Relaxed structures: In0.75Al0.25As/In0.1875Ga0.8125Sb on In0.75Al0.25As(110)

Each layer is strained to the substrate's lattice, and an alloy is one quasirandom cell.

Bulk In0.1875Ga0.8125Sb, strained in its (110) plane (In0.1875Ga0.8125Sb), relaxed in r2SCAN+rVV10:
{"group": "Pmm2", "cell": {"a": 8.458, "b": 8.957, "c": 11.962}, "sites": [["Ga", "1a", 0, 0, 0.4975], ["Ga", "1a", 0, 0, 0.9974], ["Ga", "1b", 0, 0.5, 0.9988], ["Ga", "1c", 0.5, 0, 0.4979], ["Ga", "1c", 0.5, 0, 0.9977], ["Ga", "4i", 0.2473, 0.2444, 0.7499], ["Ga", "4i", 0.2485, 0.2449, 0.2455], ["In", "1b", 0, 0.5, 0.4966], ["In", "1d", 0.5, 0.5, 0.4964], ["In", "1d", 0.5, 0.5, 0.9961], ["Sb", "2e", 0.2482, 0, 0.6252], ["Sb", "2e", 0.2498, 0, 0.1232], ["Sb", "2f", 0.2408, 0.5, 0.1339], ["Sb", "2f", 0.2502, 0.5, 0.6413], ["Sb", "2g", 0, 0.2385, 0.3727], ["Sb", "2g", 0, 0.2487, 0.8799], ["Sb", "2h", 0.5, 0.238, 0.8728], ["Sb", "2h", 0.5, 0.2396, 0.371]]}

A superlattice of the two layers (8 Al, 32 As, 26 Ga, 30 In and 32 Sb atoms), relaxed in r2SCAN:
128
Lattice="8.4584 0 0 0 11.962 0 0 0 34.8107" pbc="T T T"
As 2.118 4.366 0.954
As 6.338 4.352 0.977
As 2.114 10.343 1.012
As 6.342 10.345 0.973
In 4.232 5.889 1.056
In 8.454 5.89 1.09
In 4.229 11.893 1.087
In 8.457 11.886 1.054
In 6.323 8.853 3.147
As 0.003 1.426 3.194
In 2.136 2.933 3.161
In 6.319 2.933 3.205
In 2.134 8.856 3.199
As 4.22 1.338 3.321
As 4.229 7.289 3.266
As 8.457 7.331 3.29
As 2.115 4.58 5.235
As 6.243 10.46 5.227
As 6.343 4.615 5.269
Al 0.018 5.936 5.304
Al 4.212 5.928 5.298
In 0.023 11.836 5.291
Al 4.213 11.849 5.313
As 2.221 10.371 5.369
As 4.231 1.339 7.294
In 2.138 2.929 7.295
In 6.322 2.935 7.308
As 0.103 7.421 7.279
As 4.129 7.393 7.281
Al 2.135 8.86 7.33
In 6.33 8.858 7.305
As 0 1.433 7.371
As 2.119 10.242 9.39
As 2.127 4.368 9.478
As 6.336 4.398 9.476
In 0.019 5.919 9.471
In 4.216 5.918 9.465
As 6.347 10.324 9.483
In 0.023 11.845 9.48
In 4.213 11.848 9.51
As 0.009 1.413 11.615
In 2.13 8.857 11.639
As 4.219 1.332 11.748
In 2.134 2.933 11.665
In 6.326 2.937 11.664
As 0.003 7.317 11.712
As 4.23 7.299 11.694
In 6.332 8.853 11.651
As 2.123 4.577 13.731
As 6.339 4.601 13.739
Al 0.017 5.923 13.736
Al 4.218 5.915 13.714
As 6.244 10.478 13.705
In 0.021 11.847 13.734
As 2.221 10.397 13.785
Al 4.216 11.854 13.76
As 4.134 7.408 15.67
As 0.097 7.478 15.658
Al 2.15 8.863 15.709
As 4.231 1.288 15.798
As 0 1.477 15.783
In 2.166 2.915 15.78
In 6.293 2.919 15.774
In 6.314 8.885 15.776
In 0.026 6.144 17.926
In 0.031 0.098 17.988
Ga 4.203 0.05 17.952
In 4.206 6.142 17.968
Sb 2.191 10.34 17.968
Sb 2.118 4.387 18.136
Sb 6.342 4.434 18.101
Sb 6.27 10.436 18.112
Sb 4.221 1.507 20.219
Sb 0.002 1.589 20.347
Ga 6.319 3.072 20.343
Sb 0.002 7.601 20.315
Sb 4.226 7.598 20.345
Ga 2.121 9.118 20.317
Ga 2.135 3.068 20.389
Ga 6.337 9.109 20.379
Ga 4.229 0.123 22.47
Ga 8.456 0.119 22.502
Sb 6.325 4.555 22.528
Ga 4.231 6.093 22.48
Ga 8.455 6.08 22.469
Sb 2.114 10.579 22.507
Sb 6.342 10.578 22.55
Sb 2.131 4.568 22.55
Sb 0 1.613 24.638
Sb 4.228 7.581 24.63
Sb 8.455 7.601 24.626
Sb 4.227 1.521 24.713
Ga 2.138 3.079 24.73
Ga 6.317 3.078 24.721
Ga 2.125 9.104 24.695
Ga 6.329 9.103 24.726
In 0.001 0.131 26.981
Ga 4.225 0.089 26.96
Sb 2.112 4.381 27.009
Sb 6.343 4.381 27.003
In 4.227 6.112 26.986
In 8.457 6.117 26.975
Sb 2.189 10.436 26.988
Sb 6.266 10.443 27.002
Sb 4.227 1.509 29.212
Sb 8.458 1.602 29.333
Ga 2.139 3.071 29.286
Ga 6.316 3.071 29.286
Sb 4.228 7.59 29.337
Sb 8.457 7.621 29.31
Ga 2.128 9.117 29.289
Ga 6.327 9.116 29.29
Ga 4.226 0.117 31.446
Ga -0.001 6.099 31.45
Ga 0 0.117 31.471
Sb 2.123 4.574 31.462
Sb 6.333 4.574 31.468
Ga 4.227 6.106 31.483
Sb 2.112 10.561 31.502
Sb 6.343 10.567 31.49
Sb 0 1.588 33.624
Sb 4.227 1.585 33.624
Sb 4.229 7.577 33.645
Sb 8.456 7.551 33.642
Ga 2.113 3.111 33.669
Ga 6.343 3.11 33.68
Ga 2.107 9.09 33.71
Ga 6.349 9.091 33.683
